TaNi6In (P-6m2)

This crystal was built from TaNi6Zn (P-6m2; itself a constructed crystal) by replacing Zn by In.

Structure relaxed by r2SCAN in our DFT code. Relaxed separately: PBEsol (our DFT code).

Computing times, on virtual CPUs of a shared AMD EPYC server
Method | k-points | One run
r2SCAN (our DFT code) | 8×8×9 | 57 s on 1 CPU
PBEsol (our DFT code) | 8×8×9 | 47 s on 1 CPU
r2SCAN+rVV10 (our DFT code) | 8×8×9 | 33 s on 1 CPU
SCAN+rVV10 (VASP) | 8×8×9 | not given
HSE06 (our DFT code) | 7×7×7 | 55 s on 6 CPUs
HISS (our DFT code) | 7×7×7 | 50 s on 6 CPUs
One run is the wall time to compute the 8-atom cell from scratch, at fixed geometry with those k-points, plus any analysis of its bands, orbitals and charges, which differs between methods.

The properties listed below are for a state with no moment on Ni. The resistivity is only the part that phonons cause in a perfect, ordered crystal, by the Boltzmann equation with harmonic phonons and no thermal expansion. In tests, half of 74 compounds measured 1.1 to 2 times r2SCAN's value, or 1.2 to 2.1 times PBEsol's, in part from their defects. A quarter measured more, carbides often several times as much, and a few about a third less than was computed. Spin-orbit coupling is left out, and can matter with Ta: in tests with Ta, W, Re, Ir and Pt, leaving it out put the resistivity 4 to 36% low. The mean over directions is the inverse of the mean conductivity, and is near a polycrystal's value.

Property | Method and value
Formation energy (eV/atom) | r2SCAN gives −0.174, PBEsol gives −0.222
Volume per atom (Å³) | r2SCAN gives 12.22, PBEsol gives 12.11
Resistivity from phonons at 300 K (mean over directions), in μΩ cm | r2SCAN gives 38.5, PBEsol gives 34.1
Bulk modulus (GPa) | PBEsol gives 214

It has no band gap in r2SCAN, and the states at the Fermi level are mainly Ni d. It has none in HSE06 or HISS either.

At 0 K, r2SCAN finds no imaginary vibration in a supercell of 96 atoms.

The crystal is hexagonal (P-6m2). Its primitive cell in JSON:
{"lattice_angstrom": [[5.1865, 0.0, 0.0], [-2.5932, 4.4916, 0.0], [0.0, 0.0, 4.1966]], "species": ["Ni", "Ni", "Ni", "Ni", "Ni", "Ni", "In", "Ta"], "fractional": [[0.5094, 0.4906, 0.0], [0.9812, 0.4906, 0.0], [0.5094, 0.0188, 0.0], [0.8279, 0.1721, 0.5], [0.3441, 0.1721, 0.5], [0.8279, 0.6559, 0.5], [0.3333, 0.6667, 0.5], [0.0, 0.0, 0.0]]}